Relaxed surfaces of ZrPdAu (Pnma)

Miller indices refer to the conventional cell with roughly a = 6.9 Å, b = 3.5 Å, c = 8.7 Å. A slab's termination, or an adsorbate's site, needn't be the most stable one. Unless it was free, the lattice is the bulk crystal's, which may come from another functional.

A (001) slab (4 Au, 4 Pd and 4 Zr atoms), relaxed in r2SCAN:
12
Lattice="3.538 0 0 0 7.0222 0 0 0 22.2361" pbc="T T F"
Au 0.884 4.365 7.499
Pd 0.884 0.927 7.664
Zr 2.653 6.139 8.897
Zr 2.653 2.675 8.978
Au 0.884 0.913 10.448
Pd 0.884 4.373 10.383
Au 2.653 6.11 11.788
Pd 2.653 2.649 11.853
Zr 0.884 0.883 13.339
Zr 0.884 4.348 13.258
Pd 2.653 6.095 14.572
Au 2.653 2.657 14.737

A (001) slab with H added as an adsorbate (8 Au, 1 H, 8 Pd and 8 Zr atoms), relaxed in r2SCAN with the first 12 atoms held:
25
Lattice="-7.0759 0 0 -3.538 -7.0222 0 0 0 22.2361" pbc="T T F"
Au -6.191 -2.657 6.249
Au -2.653 -2.657 6.249
Pd -9.729 -6.095 6.414
Pd -6.191 -6.095 6.414
Zr -4.422 -0.883 7.647
Zr -0.884 -0.883 7.647
Zr -7.96 -4.348 7.728
Zr -4.422 -4.348 7.728
Pd -6.191 -2.649 9.133
Pd -2.653 -2.649 9.133
Au -9.729 -6.11 9.198
Au -6.191 -6.11 9.198
Au -4.418 -0.91 10.536
Au -0.889 -0.91 10.536
Pd -7.964 -4.373 10.604
Pd -4.419 -4.373 10.604
Zr -6.191 -2.682 11.976
Zr -6.191 -6.166 12.121
Zr -9.729 -6.116 12.065
Zr -2.653 -2.639 12.054
Pd -4.519 -0.912 13.316
Pd -0.788 -0.912 13.316
Au -7.939 -4.365 13.494
Au -4.443 -4.365 13.494
H -2.653 -0.915 13.635

A (001) slab with H added as an adsorbate (8 Au, 1 H, 8 Pd and 8 Zr atoms), relaxed in r2SCAN with the first 12 atoms held:
25
Lattice="-7.0759 0 0 -3.538 -7.0222 0 0 0 22.2361" pbc="T T F"
Au -6.191 -2.657 6.249
Au -2.653 -2.657 6.249
Pd -9.729 -6.095 6.414
Pd -6.191 -6.095 6.414
Zr -4.422 -0.883 7.647
Zr -0.884 -0.883 7.647
Zr -7.96 -4.348 7.728
Zr -4.422 -4.348 7.728
Pd -6.191 -2.649 9.133
Pd -2.653 -2.649 9.133
Au -9.729 -6.11 9.198
Au -6.191 -6.11 9.198
Au -4.422 -0.874 10.541
Au -0.884 -0.889 10.533
Pd -7.96 -4.417 10.605
Pd -4.422 -4.422 10.612
Zr -6.195 -2.681 11.939
Zr -2.65 -2.681 11.939
Zr -9.743 -6.146 12.153
Zr -6.178 -6.146 12.153
Pd -0.884 -1.059 13.326
Pd -4.422 -1.035 13.323
Au -7.96 -4.264 13.479
Au -4.422 -4.195 13.499
H -4.422 -6.242 13.635

A (001) slab with H added as an adsorbate (8 Au, 1 H, 8 Pd and 8 Zr atoms), relaxed in r2SCAN with the first 12 atoms held:
25
Lattice="-7.0759 0 0 -3.538 -7.0222 0 0 0 22.2361" pbc="T T F"
Au -6.191 -2.657 6.249
Au -2.653 -2.657 6.249
Pd -9.729 -6.095 6.414
Pd -6.191 -6.095 6.414
Zr -4.422 -0.883 7.647
Zr -0.884 -0.883 7.647
Zr -7.96 -4.348 7.728
Zr -4.422 -4.348 7.728
Pd -6.191 -2.649 9.133
Pd -2.653 -2.649 9.133
Au -9.729 -6.11 9.198
Au -6.191 -6.11 9.198
Au -4.422 -0.9 10.539
Au -0.884 -0.917 10.532
Pd -4.422 -4.383 10.6
Pd -7.96 -4.38 10.67
Zr -6.189 -2.669 11.996
Zr -2.656 -2.669 11.996
Zr -9.75 -6.155 12.093
Zr -6.171 -6.155 12.093
Pd -4.422 -0.961 13.323
Pd -0.884 -0.927 13.331
Au -7.96 -4.484 13.478
Au -4.422 -4.332 13.488
H -7.96 -4.869 15.046

A (001) slab with OH added as an adsorbate (8 Au, 1 H, 1 O, 8 Pd and 8 Zr atoms), relaxed in r2SCAN with the first 12 atoms held:
26
Lattice="-7.0759 0 0 -3.538 -7.0222 0 0 0 22.2361" pbc="T T F"
Au -6.191 -2.657 6.249
Au -2.653 -2.657 6.249
Pd -9.729 -6.095 6.414
Pd -6.191 -6.095 6.414
Zr -4.422 -0.883 7.647
Zr -0.884 -0.883 7.647
Zr -7.96 -4.348 7.728
Zr -4.422 -4.348 7.728
Pd -6.191 -2.649 9.133
Pd -2.653 -2.649 9.133
Au -9.729 -6.11 9.198
Au -6.191 -6.11 9.198
Au -4.438 -0.868 10.547
Au -0.869 -0.868 10.547
Pd -7.963 -4.438 10.623
Pd -4.419 -4.438 10.623
Zr -6.191 -2.669 11.901
Zr -2.654 -2.702 11.954
Zr -6.191 -6.164 12.082
Zr -9.729 -6.152 12.328
Pd -4.306 -1.069 13.325
Pd -1.001 -1.07 13.325
Au -7.781 -4.198 13.507
Au -4.602 -4.198 13.507
O -9.729 -6.67 14.284
H -9.729 -6.232 15.139

A (001) slab with OH added as an adsorbate (8 Au, 1 H, 1 O, 8 Pd and 8 Zr atoms), relaxed in r2SCAN with the first 12 atoms held:
26
Lattice="-7.0759 0 0 -3.538 -7.0222 0 0 0 22.2361" pbc="T T F"
Au -6.191 -2.657 6.249
Au -2.653 -2.657 6.249
Pd -9.729 -6.095 6.414
Pd -6.191 -6.095 6.414
Zr -4.422 -0.883 7.647
Zr -0.884 -0.883 7.647
Zr -7.96 -4.348 7.728
Zr -4.422 -4.348 7.728
Pd -6.191 -2.649 9.133
Pd -2.653 -2.649 9.133
Au -9.729 -6.11 9.198
Au -6.191 -6.11 9.198
Au -4.422 -0.952 10.549
Pd -7.96 -4.363 10.632
Pd -4.422 -4.342 10.601
Au -0.884 -0.888 10.596
Zr -9.685 -6.071 12.037
Zr -6.235 -6.071 12.037
Zr -6.263 -2.678 12.089
Zr -2.582 -2.678 12.089
Pd -4.422 -1.166 13.32
Au -4.422 -4.405 13.495
O -7.96 -2.609 13.462
Pd -0.884 -0.288 13.48
H -7.96 -3.359 14.104
Au -7.96 -5.625 14.17

A (001) slab (8 Au, 8 Pd and 8 Zr atoms), relaxed in r2SCAN with the first 12 atoms held:
24
Lattice="-7.0759 0 0 -3.538 -7.0222 0 0 0 22.2361" pbc="T T F"
Au -6.191 -2.657 6.249
Au -2.653 -2.657 6.249
Pd -9.729 -6.095 6.414
Pd -6.191 -6.095 6.414
Zr -4.422 -0.883 7.647
Zr -0.884 -0.883 7.647
Zr -7.96 -4.348 7.728
Zr -4.422 -4.348 7.728
Pd -6.191 -2.649 9.133
Pd -2.653 -2.649 9.133
Au -9.729 -6.11 9.198
Au -6.191 -6.11 9.198
Au -4.422 -0.909 10.539
Au -0.884 -0.909 10.539
Pd -7.96 -4.381 10.607
Pd -4.422 -4.381 10.607
Zr -6.192 -2.676 12.003
Zr -2.653 -2.676 12.003
Zr -9.73 -6.141 12.094
Zr -6.191 -6.141 12.094
Pd -4.422 -0.939 13.323
Pd -0.884 -0.936 13.323
Au -7.96 -4.36 13.493
Au -4.422 -4.356 13.493
